Relaxed structures: Fm-3m Al(111) on Pbca ZnSb(010)

14 cells of Al(111) on 2 of ZnSb(010), with [2-1-1] along [10-1]; the film is strained by +4.7% and −0.1% in the plane and −1.6% along its normal. The learned potential PET-MAD placed the film on the substrate, for up to three pairs of terminations. DFT then relaxed up to 6 Å on each side of the interface, with the rest of the substrate held and the rest of the film rigid, and the same atoms of each slab alone.

The interface (Al84Sb48Zn48), relaxed in r2SCAN+rVV10:
180
Lattice="6.194 8.0971 0 -6.194 8.0971 0 0 0 48" pbc="T T F"
Sb -2.239 3.196 6.708
Sb -5.336 8.953 6.709
Sb 0.858 8.953 6.709
Sb -2.239 11.293 6.708
Zn -0.556 4.98 7.667
Zn -3.65 7.169 7.672
Zn 2.544 7.169 7.672
Zn -0.556 13.077 7.667
Sb 2.131 4.704 8.284
Sb -0.962 7.444 8.285
Sb 5.233 7.444 8.285
Sb 2.131 12.801 8.284
Zn 0.086 2.669 8.463
Zn -3.01 9.478 8.46
Zn 3.184 9.478 8.46
Zn 0.086 10.766 8.463
Zn -2.898 5.067 10.649
Zn 3.297 5.067 10.649
Zn 0.201 7.082 10.653
Zn 0.201 15.179 10.653
Sb -0.919 3.166 10.867
Sb -4.015 8.983 10.864
Sb 2.179 8.983 10.864
Sb -0.919 11.263 10.867
Sb 0.881 4.934 12.113
Sb -2.216 7.211 12.113
Sb 3.978 7.211 12.113
Sb 0.881 13.031 12.113
Zn -0.241 1.024 12.281
Zn -0.241 9.121 12.281
Zn -3.338 11.122 12.281
Zn 2.856 11.122 12.281
Zn -0.241 5.072 14.511
Zn -3.338 7.073 14.511
Zn 2.856 7.073 14.511
Zn -0.241 13.169 14.511
Sb -2.216 3.163 14.68
Sb -5.313 8.983 14.68
Sb 0.881 8.983 14.68
Sb -2.216 11.26 14.68
Sb 2.216 4.934 15.958
Sb -0.881 7.211 15.958
Sb 5.313 7.211 15.958
Sb 2.216 13.031 15.958
Zn 0.241 3.025 16.127
Zn -2.856 9.121 16.127
Zn 3.338 9.121 16.127
Zn 0.241 11.122 16.127
Zn -2.856 5.072 18.357
Zn 3.338 5.072 18.357
Zn 0.241 7.073 18.357
Zn 0.241 15.17 18.357
Sb -0.881 3.163 18.525
Sb -3.978 8.983 18.525
Sb 2.216 8.983 18.525
Sb -0.881 11.26 18.525
Sb 0.881 4.934 19.804
Sb -2.216 7.211 19.804
Sb 3.978 7.211 19.804
Sb 0.881 13.031 19.804
Zn -0.241 1.024 19.973
Zn -0.241 9.121 19.973
Zn -3.338 11.122 19.973
Zn 2.856 11.122 19.973
Zn -0.241 5.072 22.203
Zn -3.338 7.073 22.203
Zn 2.856 7.073 22.203
Zn -0.241 13.169 22.203
Sb -2.216 3.163 22.371
Sb -5.313 8.983 22.371
Sb 0.881 8.983 22.371
Sb -2.216 11.26 22.371
Sb -0.897 7.213 23.639
Sb 5.309 7.216 23.626
Sb 2.199 13.023 23.633
Sb 2.214 4.929 23.657
Zn 0.262 3.023 23.793
Zn -2.857 9.134 23.828
Zn 3.341 9.127 23.807
Zn 0.231 11.107 23.826
Zn -2.914 4.936 26.042
Zn 0.23 15.305 26.026
Zn 3.261 4.896 26.095
Zn 0.161 7.158 26.063
Sb -0.918 3.164 26.171
Sb -3.995 9.033 26.237
Sb 2.163 8.958 26.202
Sb -0.904 11.208 26.245
Sb 4.036 7.158 27.3
Sb -2.238 7.149 27.428
Sb 0.904 13.066 27.378
Sb 0.882 4.949 27.494
Zn -0.285 1.131 27.772
Zn 2.93 10.929 27.819
Zn -0.204 9.198 27.885
Zn -3.359 11.063 27.908
Al 1.008 3.207 30.04
Al -3.368 6.732 29.999
Al 4.087 7.296 30.011
Al -5.57 8.418 30.049
Al 1.863 9.064 29.966
Al 4.516 10.199 29.983
Al -2.482 12.489 30.048
Al 0.128 13.654 29.986
Al -1.183 4.95 30.094
Al 1.487 6.164 30.063
Al -0.716 7.855 30.091
Al -2.949 9.595 30.089
Al -0.309 10.763 30.073
Al 2.357 11.97 30.095
Al 2.03 4.571 32.327
Al 2.488 7.477 32.344
Al -2.379 8.016 32.339
Al 5.138 8.628 32.308
Al 0.282 9.211 32.318
Al -4.609 9.78 32.335
Al 2.931 10.383 32.319
Al -1.956 10.956 32.335
Al 0.716 12.146 32.344
Al -0.615 3.409 32.364
Al -2.806 5.17 32.394
Al -0.147 6.302 32.382
Al -5.036 6.879 32.368
Al -1.508 13.85 32.363
Al -0.033 1.889 34.637
Al -2.245 3.624 34.637
Al 0.409 4.781 34.637
Al 3.064 5.938 34.637
Al -1.803 6.516 34.637
Al 0.852 7.673 34.637
Al -4.015 8.251 34.637
Al 3.506 8.829 34.637
Al -1.36 9.408 34.637
Al 1.294 10.564 34.637
Al -3.572 11.143 34.637
Al -0.918 12.3 34.637
Al 1.737 13.456 34.637
Al -0.476 15.191 34.637
Al 0.999 3.238 36.898
Al -1.213 4.973 36.898
Al 1.442 6.13 36.898
Al -3.425 6.709 36.898
Al 4.096 7.287 36.898
Al -0.77 7.865 36.898
Al -5.637 8.444 36.898
Al 1.884 9.022 36.898
Al -2.983 9.601 36.898
Al 4.539 10.179 36.898
Al -0.328 10.757 36.898
Al 2.327 11.914 36.898
Al -2.54 12.492 36.898
Al 0.115 13.649 36.898
Al -0.652 3.41 39.152
Al 2.003 4.567 39.152
Al -2.864 5.145 39.152
Al -0.209 6.302 39.152
Al -5.076 6.881 39.152
Al 2.445 7.459 39.152
Al -2.422 8.037 39.152
Al 5.1 8.616 39.152
Al 0.233 9.194 39.152
Al -4.634 9.772 39.152
Al 2.888 10.351 39.152
Al -1.979 10.929 39.152
Al 0.675 12.086 39.152
Al -1.537 13.821 39.152
Al -0.077 1.856 41.439
Al -2.289 3.591 41.439
Al 0.366 4.748 41.439
Al 3.02 5.904 41.439
Al -1.847 6.483 41.439
Al 0.808 7.639 41.439
Al -4.059 8.218 41.439
Al 3.463 8.796 41.439
Al -1.404 9.374 41.439
Al 1.25 10.531 41.439
Al -3.616 11.11 41.439
Al -0.962 12.266 41.439
Al 1.693 13.423 41.439
Al -0.519 15.158 41.439

The strained slab of Fm-3m Al(111) alone (Al84), relaxed in r2SCAN+rVV10:
84
Lattice="6.194 8.0971 0 -6.194 8.0971 0 0 0 25.6" pbc="T T F"
Al 1.074 3.194 7.028
Al -1.138 4.929 7.028
Al 1.517 6.085 7.028
Al -3.35 6.664 7.028
Al 4.171 7.242 7.028
Al -0.695 7.821 7.028
Al -5.562 8.399 7.028
Al 1.959 8.977 7.028
Al -2.908 9.556 7.028
Al 4.614 10.134 7.028
Al -0.253 10.712 7.028
Al 2.402 11.869 7.028
Al -2.465 12.447 7.028
Al 0.189 13.604 7.028
Al -0.595 3.393 9.368
Al 2.06 4.549 9.368
Al -2.807 5.128 9.368
Al -0.152 6.285 9.368
Al -5.019 6.863 9.368
Al 2.502 7.441 9.368
Al -2.364 8.02 9.368
Al 5.157 8.598 9.368
Al 0.29 9.176 9.368
Al -4.576 9.755 9.368
Al 2.945 10.333 9.368
Al -1.922 10.912 9.368
Al 0.733 12.068 9.368
Al -1.479 13.803 9.368
Al -0.03 1.856 11.67
Al -2.242 3.591 11.67
Al 0.413 4.748 11.67
Al 3.067 5.905 11.67
Al -1.799 6.483 11.67
Al 0.855 7.64 11.67
Al -4.011 8.218 11.67
Al 3.51 8.796 11.67
Al -1.357 9.375 11.67
Al 1.298 10.532 11.67
Al -3.569 11.11 11.67
Al -0.914 12.267 11.67
Al 1.74 13.423 11.67
Al -0.472 15.159 11.67
Al 1.003 3.206 13.931
Al -1.209 4.941 13.931
Al 1.445 6.098 13.931
Al -3.421 6.676 13.931
Al 4.1 7.254 13.931
Al -0.767 7.833 13.931
Al -5.634 8.411 13.931
Al 1.888 8.989 13.931
Al -2.979 9.568 13.931
Al 4.542 10.146 13.931
Al -0.325 10.724 13.931
Al 2.33 11.881 13.931
Al -2.537 12.46 13.931
Al 0.118 13.616 13.931
Al -0.648 3.377 16.184
Al 2.006 4.534 16.184
Al -2.861 5.113 16.184
Al -0.206 6.269 16.184
Al -5.073 6.848 16.184
Al 2.449 7.426 16.184
Al -2.418 8.004 16.184
Al 5.103 8.583 16.184
Al 0.237 9.161 16.184
Al -4.63 9.739 16.184
Al 2.891 10.318 16.184
Al -1.976 10.896 16.184
Al 0.679 12.053 16.184
Al -1.533 13.788 16.184
Al -0.073 1.823 18.472
Al -2.285 3.558 18.472
Al 0.369 4.715 18.472
Al 3.024 5.872 18.472
Al -1.843 6.45 18.472
Al 0.811 7.607 18.472
Al -4.055 8.185 18.472
Al 3.466 8.763 18.472
Al -1.401 9.342 18.472
Al 1.254 10.498 18.472
Al -3.613 11.077 18.472
Al -0.958 12.234 18.472
Al 1.696 13.39 18.472
Al -0.516 15.125 18.472
